Relaxed structures from a DFT study of CH2C(CH)CH2 adsorbed on N-terminated ε-TaN(10-11)

They can include metastable forms and reference structures, such as a clean host or a free molecule. Learned potentials proposed many of the starting structures, and made any amorphous part.

A slab (C4H5N48Ta48), relaxed in rev-vdW-DF2 with the first 56 atoms held:
105
Lattice="10.7408 0 0 0 10.4199 0 0 0 25" pbc="T T F"
N 3.712 1.023 6
N 9.083 3.628 6
N 3.712 6.233 6
N 9.083 8.838 6
Ta 5.541 0 6.553
Ta 0.17 2.605 6.553
Ta 5.541 5.21 6.553
Ta 0.17 7.815 6.553
Ta 2.224 0 6.961
N 7.594 0.559 6.961
Ta 7.594 2.605 6.961
N 2.224 3.164 6.961
Ta 2.224 5.21 6.961
N 7.594 5.769 6.961
Ta 7.594 7.815 6.961
N 2.224 8.374 6.961
Ta 9.648 0 7.369
Ta 4.277 2.605 7.369
Ta 9.648 5.21 7.369
Ta 4.277 7.815 7.369
N 0.735 1.023 7.922
N 6.106 3.628 7.922
N 0.735 6.233 7.922
N 6.106 8.838 7.922
N 5.292 1.023 8.447
N 10.662 3.628 8.447
N 5.292 6.233 8.447
N 10.662 8.838 8.447
Ta 7.12 0 9
Ta 1.75 2.605 9
Ta 7.12 5.21 9
Ta 1.75 7.815 9
Ta 3.803 0 9.408
N 9.174 0.559 9.408
Ta 9.174 2.605 9.408
N 3.803 3.164 9.408
Ta 3.803 5.21 9.408
N 9.174 5.769 9.408
Ta 9.174 7.815 9.408
N 3.803 8.374 9.408
Ta 0.486 0 9.816
Ta 5.857 2.605 9.816
Ta 0.486 5.21 9.816
Ta 5.857 7.815 9.816
N 2.315 1.023 10.369
N 7.685 3.628 10.369
N 2.315 6.233 10.369
N 7.685 8.838 10.369
N 6.872 1.023 10.894
N 1.501 3.628 10.894
N 6.872 6.233 10.894
N 1.501 8.838 10.894
Ta 8.7 0 11.447
Ta 3.33 2.605 11.447
Ta 8.7 5.21 11.447
Ta 3.33 7.815 11.447
N 10.738 0.562 11.85
Ta 5.395 5.198 11.849
Ta 0.019 7.792 11.837
Ta 5.371 10.418 11.826
Ta 0.01 2.601 11.863
N 5.392 3.156 11.855
N 0.005 5.75 11.851
N 5.391 8.377 11.855
Ta 2.05 0.004 12.257
Ta 7.448 2.607 12.287
Ta 2.068 5.202 12.254
Ta 7.462 7.81 12.279
N 3.887 1.024 12.779
N 9.257 3.629 12.801
N 3.906 6.232 12.792
N 9.291 8.83 12.803
N 3.057 3.612 13.317
N 3.056 8.823 13.313
N 8.396 0.974 13.401
N 8.431 6.217 13.396
Ta 4.98 2.625 13.933
Ta 10.344 5.176 13.92
Ta 4.98 7.845 13.93
Ta 10.353 10.386 13.932
Ta 1.506 2.628 14.248
Ta 1.542 7.747 14.204
N 1.627 0.619 14.303
N 7.002 3.192 14.335
Ta 6.855 5.207 14.263
N 1.629 5.729 14.315
N 6.986 8.423 14.291
Ta 6.814 10.413 14.338
Ta 3.689 0.048 14.587
Ta 3.725 5.242 14.589
Ta 9.054 2.552 14.723
Ta 9.088 7.895 14.725
N 0.007 3.557 15.139
N 0.136 8.739 15.055
N 5.233 1.044 15.17
N 5.372 6.191 15.151
C 9.708 0.869 15.966
C 8.737 10.27 16.407
C 7.385 0.35 16.468
H 10.669 0.827 16.502
H 7.263 1.386 16.801
C 8.928 8.872 16.818
H 6.635 10.11 16.933
H 9.897 8.639 17.271
H 8.091 8.508 17.429

A slab (C4H5N48Ta48), relaxed in rev-vdW-DF2 with the first 56 atoms held:
105
Lattice="10.7408 0 0 0 10.4199 0 0 0 25" pbc="T T F"
N 3.712 1.023 6
N 9.083 3.628 6
N 3.712 6.233 6
N 9.083 8.838 6
Ta 5.541 0 6.553
Ta 0.17 2.605 6.553
Ta 5.541 5.21 6.553
Ta 0.17 7.815 6.553
Ta 2.224 0 6.961
N 7.594 0.559 6.961
Ta 7.594 2.605 6.961
N 2.224 3.164 6.961
Ta 2.224 5.21 6.961
N 7.594 5.769 6.961
Ta 7.594 7.815 6.961
N 2.224 8.374 6.961
Ta 9.648 0 7.369
Ta 4.277 2.605 7.369
Ta 9.648 5.21 7.369
Ta 4.277 7.815 7.369
N 0.735 1.023 7.922
N 6.106 3.628 7.922
N 0.735 6.233 7.922
N 6.106 8.838 7.922
N 5.292 1.023 8.447
N 10.662 3.628 8.447
N 5.292 6.233 8.447
N 10.662 8.838 8.447
Ta 7.12 0 9
Ta 1.75 2.605 9
Ta 7.12 5.21 9
Ta 1.75 7.815 9
Ta 3.803 0 9.408
N 9.174 0.559 9.408
Ta 9.174 2.605 9.408
N 3.803 3.164 9.408
Ta 3.803 5.21 9.408
N 9.174 5.769 9.408
Ta 9.174 7.815 9.408
N 3.803 8.374 9.408
Ta 0.486 0 9.816
Ta 5.857 2.605 9.816
Ta 0.486 5.21 9.816
Ta 5.857 7.815 9.816
N 2.315 1.023 10.369
N 7.685 3.628 10.369
N 2.315 6.233 10.369
N 7.685 8.838 10.369
N 6.872 1.023 10.894
N 1.501 3.628 10.894
N 6.872 6.233 10.894
N 1.501 8.838 10.894
Ta 8.7 0 11.447
Ta 3.33 2.605 11.447
Ta 8.7 5.21 11.447
Ta 3.33 7.815 11.447
Ta 0.016 2.597 11.842
N 5.383 3.153 11.841
Ta 5.392 5.193 11.845
Ta 0.005 7.809 11.83
N 0.022 0.556 11.856
N 0.008 5.769 11.85
N 5.371 8.378 11.859
Ta 5.382 10.411 11.858
Ta 2.083 0.001 12.289
Ta 7.439 2.6 12.254
Ta 2.068 5.213 12.262
Ta 7.422 7.813 12.265
N 3.888 1.032 12.793
N 9.271 3.627 12.788
N 3.914 6.224 12.81
N 9.269 8.836 12.783
N 8.416 1.002 13.323
N 3.039 3.606 13.309
N 8.422 6.215 13.328
N 3.049 8.795 13.448
Ta 10.354 0.024 13.93
Ta 4.97 2.605 13.895
Ta 10.345 5.231 13.93
Ta 5 7.766 14.001
Ta 6.867 0.017 14.25
Ta 6.886 5.17 14.244
N 1.593 0.638 14.287
Ta 1.479 2.629 14.263
N 7.003 3.172 14.298
N 1.634 5.762 14.315
N 7.015 8.405 14.314
Ta 1.477 7.776 14.375
Ta 9.087 2.639 14.592
Ta 3.728 5.168 14.597
Ta 9.089 7.864 14.589
Ta 3.664 0.051 14.739
N 5.404 1.023 15.106
N 10.72 3.587 15.164
N 5.392 6.049 15.167
N 10.679 8.834 15.172
C 4.616 8.756 15.873
H 5.447 9.223 16.422
C 2.36 7.843 16.484
C 3.358 8.909 16.571
H 2.829 6.861 16.676
C 3.035 10.227 16.989
H 1.495 7.983 17.144
H 3.858 0.451 17.323
H 2.051 0.03 17.41

A slab (C4H5N48Ta48), relaxed in rev-vdW-DF2 with the first 56 atoms held:
105
Lattice="10.7408 0 0 0 10.4199 0 0 0 25" pbc="T T F"
N 3.712 1.023 6
N 9.083 3.628 6
N 3.712 6.233 6
N 9.083 8.838 6
Ta 5.541 0 6.553
Ta 0.17 2.605 6.553
Ta 5.541 5.21 6.553
Ta 0.17 7.815 6.553
Ta 2.224 0 6.961
N 7.594 0.559 6.961
Ta 7.594 2.605 6.961
N 2.224 3.164 6.961
Ta 2.224 5.21 6.961
N 7.594 5.769 6.961
Ta 7.594 7.815 6.961
N 2.224 8.374 6.961
Ta 9.648 0 7.369
Ta 4.277 2.605 7.369
Ta 9.648 5.21 7.369
Ta 4.277 7.815 7.369
N 0.735 1.023 7.922
N 6.106 3.628 7.922
N 0.735 6.233 7.922
N 6.106 8.838 7.922
N 5.292 1.023 8.447
N 10.662 3.628 8.447
N 5.292 6.233 8.447
N 10.662 8.838 8.447
Ta 7.12 0 9
Ta 1.75 2.605 9
Ta 7.12 5.21 9
Ta 1.75 7.815 9
Ta 3.803 0 9.408
N 9.174 0.559 9.408
Ta 9.174 2.605 9.408
N 3.803 3.164 9.408
Ta 3.803 5.21 9.408
N 9.174 5.769 9.408
Ta 9.174 7.815 9.408
N 3.803 8.374 9.408
Ta 0.486 0 9.816
Ta 5.857 2.605 9.816
Ta 0.486 5.21 9.816
Ta 5.857 7.815 9.816
N 2.315 1.023 10.369
N 7.685 3.628 10.369
N 2.315 6.233 10.369
N 7.685 8.838 10.369
N 6.872 1.023 10.894
N 1.501 3.628 10.894
N 6.872 6.233 10.894
N 1.501 8.838 10.894
Ta 8.7 0 11.447
Ta 3.33 2.605 11.447
Ta 8.7 5.21 11.447
Ta 3.33 7.815 11.447
Ta 5.395 5.194 11.849
Ta 5.379 10.415 11.839
N 0.004 0.554 11.855
Ta 0.019 2.593 11.855
N 5.387 3.154 11.854
N 0.013 5.763 11.852
Ta 0.024 7.805 11.858
N 5.375 8.377 11.855
Ta 7.435 2.605 12.274
Ta 2.075 5.211 12.254
Ta 7.436 7.815 12.257
Ta 2.051 10.415 12.277
N 3.9 1.017 12.796
N 9.266 3.632 12.782
N 3.908 6.229 12.782
N 9.277 8.848 12.782
N 3.06 3.615 13.321
N 8.41 6.197 13.343
N 8.382 0.981 13.415
N 3.028 8.8 13.356
Ta 10.312 0.028 13.924
Ta 4.993 2.601 13.941
Ta 10.358 5.211 13.92
Ta 4.965 7.838 13.928
Ta 1.533 2.619 14.247
N 1.625 0.605 14.316
N 7.006 3.198 14.327
Ta 6.849 5.213 14.27
N 1.644 5.801 14.301
Ta 1.485 7.789 14.296
N 7 8.358 14.318
Ta 6.886 10.363 14.431
Ta 3.72 0.051 14.606
Ta 9.081 2.664 14.601
Ta 3.72 5.251 14.587
Ta 9.078 7.813 14.565
N 0.051 3.588 15.133
N 5.31 1.009 15.203
N 5.364 6.191 15.16
N 0.058 8.855 15.319
C 9.772 0.909 16.07
C 8.996 10.089 16.298
C 9.762 8.831 16.352
H 0.03 0.896 16.528
H 9.223 1.755 16.576
C 7.596 10.227 16.629
H 7.092 9.318 16.985
H 7.307 0.706 17.186
H 9.976 8.334 17.306

A slab (C4H5N48Ta48), relaxed in rev-vdW-DF2 with the first 56 atoms held:
105
Lattice="10.7408 0 0 0 10.4199 0 0 0 25" pbc="T T F"
N 3.712 1.023 6
N 9.083 3.628 6
N 3.712 6.233 6
N 9.083 8.838 6
Ta 5.541 0 6.553
Ta 0.17 2.605 6.553
Ta 5.541 5.21 6.553
Ta 0.17 7.815 6.553
Ta 2.224 0 6.961
N 7.594 0.559 6.961
Ta 7.594 2.605 6.961
N 2.224 3.164 6.961
Ta 2.224 5.21 6.961
N 7.594 5.769 6.961
Ta 7.594 7.815 6.961
N 2.224 8.374 6.961
Ta 9.648 0 7.369
Ta 4.277 2.605 7.369
Ta 9.648 5.21 7.369
Ta 4.277 7.815 7.369
N 0.735 1.023 7.922
N 6.106 3.628 7.922
N 0.735 6.233 7.922
N 6.106 8.838 7.922
N 5.292 1.023 8.447
N 10.662 3.628 8.447
N 5.292 6.233 8.447
N 10.662 8.838 8.447
Ta 7.12 0 9
Ta 1.75 2.605 9
Ta 7.12 5.21 9
Ta 1.75 7.815 9
Ta 3.803 0 9.408
N 9.174 0.559 9.408
Ta 9.174 2.605 9.408
N 3.803 3.164 9.408
Ta 3.803 5.21 9.408
N 9.174 5.769 9.408
Ta 9.174 7.815 9.408
N 3.803 8.374 9.408
Ta 0.486 0 9.816
Ta 5.857 2.605 9.816
Ta 0.486 5.21 9.816
Ta 5.857 7.815 9.816
N 2.315 1.023 10.369
N 7.685 3.628 10.369
N 2.315 6.233 10.369
N 7.685 8.838 10.369
N 6.872 1.023 10.894
N 1.501 3.628 10.894
N 6.872 6.233 10.894
N 1.501 8.838 10.894
Ta 8.7 0 11.447
Ta 3.33 2.605 11.447
Ta 8.7 5.21 11.447
Ta 3.33 7.815 11.447
Ta 0.019 2.578 11.837
Ta 5.381 5.208 11.838
N 0.009 5.776 11.843
Ta 5.39 10.413 11.845
N 0.003 0.537 11.856
N 5.391 3.167 11.859
Ta 0.003 7.816 11.863
N 5.39 8.372 11.854
Ta 7.457 2.604 12.279
Ta 2.068 5.212 12.254
Ta 7.446 7.818 12.28
Ta 2.059 10.408 12.259
N 3.899 1.022 12.796
N 9.294 3.616 12.801
N 3.9 6.235 12.779
N 9.239 8.84 12.812
N 3.053 3.605 13.316
N 3.039 8.813 13.325
N 8.432 1.019 13.408
N 8.449 6.187 13.364
Ta 4.974 2.646 13.933
Ta 10.396 5.169 13.905
Ta 4.97 7.841 13.931
Ta 10.324 10.353 13.935
Ta 1.534 2.521 14.212
Ta 6.849 0.009 14.253
N 1.611 0.503 14.321
N 6.979 3.247 14.28
Ta 6.86 5.257 14.343
N 1.662 5.827 14.29
Ta 1.471 7.834 14.256
N 6.964 8.426 14.28
Ta 3.72 0.034 14.591
Ta 3.72 5.246 14.59
Ta 9.032 2.735 14.736
Ta 8.967 7.683 14.754
N 0.115 3.485 15.072
N 5.364 0.985 15.151
N 5.262 6.251 15.172
N 10.693 8.741 15.156
C 10.145 5.852 16.134
C 7.846 6.259 16.103
C 8.844 5.225 16.371
H 0.321 5.309 16.387
H 10.197 6.843 16.619
C 8.642 3.837 16.774
H 7.008 6.367 16.799
H 7.627 3.63 17.141
H 9.425 3.441 17.438

A slab (C4H5N48Ta48), relaxed in rev-vdW-DF2 with the first 56 atoms held:
105
Lattice="10.7408 0 0 0 10.4199 0 0 0 25" pbc="T T F"
N 3.712 1.023 6
N 9.083 3.628 6
N 3.712 6.233 6
N 9.083 8.838 6
Ta 5.541 0 6.553
Ta 0.17 2.605 6.553
Ta 5.541 5.21 6.553
Ta 0.17 7.815 6.553
Ta 2.224 0 6.961
N 7.594 0.559 6.961
Ta 7.594 2.605 6.961
N 2.224 3.164 6.961
Ta 2.224 5.21 6.961
N 7.594 5.769 6.961
Ta 7.594 7.815 6.961
N 2.224 8.374 6.961
Ta 9.648 0 7.369
Ta 4.277 2.605 7.369
Ta 9.648 5.21 7.369
Ta 4.277 7.815 7.369
N 0.735 1.023 7.922
N 6.106 3.628 7.922
N 0.735 6.233 7.922
N 6.106 8.838 7.922
N 5.292 1.023 8.447
N 10.662 3.628 8.447
N 5.292 6.233 8.447
N 10.662 8.838 8.447
Ta 7.12 0 9
Ta 1.75 2.605 9
Ta 7.12 5.21 9
Ta 1.75 7.815 9
Ta 3.803 0 9.408
N 9.174 0.559 9.408
Ta 9.174 2.605 9.408
N 3.803 3.164 9.408
Ta 3.803 5.21 9.408
N 9.174 5.769 9.408
Ta 9.174 7.815 9.408
N 3.803 8.374 9.408
Ta 0.486 0 9.816
Ta 5.857 2.605 9.816
Ta 0.486 5.21 9.816
Ta 5.857 7.815 9.816
N 2.315 1.023 10.369
N 7.685 3.628 10.369
N 2.315 6.233 10.369
N 7.685 8.838 10.369
N 6.872 1.023 10.894
N 1.501 3.628 10.894
N 6.872 6.233 10.894
N 1.501 8.838 10.894
Ta 8.7 0 11.447
Ta 3.33 2.605 11.447
Ta 8.7 5.21 11.447
Ta 3.33 7.815 11.447
N 0.023 0.57 11.818
Ta 5.391 5.199 11.848
Ta 0.01 2.603 11.861
N 5.386 3.157 11.861
N 0.008 5.762 11.868
Ta 0.022 7.804 11.864
N 5.383 8.377 11.856
Ta 5.39 10.416 11.851
Ta 7.434 2.604 12.271
Ta 2.062 5.206 12.266
Ta 7.442 7.812 12.267
Ta 2.073 10.415 12.259
N 3.908 1.022 12.793
N 9.252 3.63 12.813
N 3.901 6.229 12.789
N 9.265 8.834 12.786
N 8.448 0.985 13.348
N 3.035 3.607 13.335
N 3.04 8.793 13.34
N 8.426 6.22 13.387
Ta 4.968 2.624 13.942
Ta 10.339 5.182 13.949
Ta 4.96 7.844 13.928
Ta 10.359 10.374 13.86
N 1.651 0.574 14.286
Ta 1.49 2.587 14.259
N 6.976 3.211 14.306
Ta 6.85 5.217 14.268
N 1.614 5.792 14.323
Ta 1.514 7.805 14.297
N 6.97 8.431 14.262
Ta 6.905 0.034 14.359
Ta 3.739 0.034 14.598
Ta 9.022 2.566 14.646
Ta 3.712 5.257 14.596
Ta 8.994 7.885 14.684
N 5.331 1.01 15.185
N 10.721 3.517 15.162
N 5.362 6.2 15.156
N 0.055 8.826 15.344
C 10.393 10.017 16.038
C 8.19 0.818 16.298
C 8.944 9.961 16.32
H 0.36 0.107 16.706
H 8.879 1.643 16.663
C 8.45 8.651 16.734
H 7.321 0.864 16.972
H 7.391 8.588 17.01
H 9.117 8.132 17.438
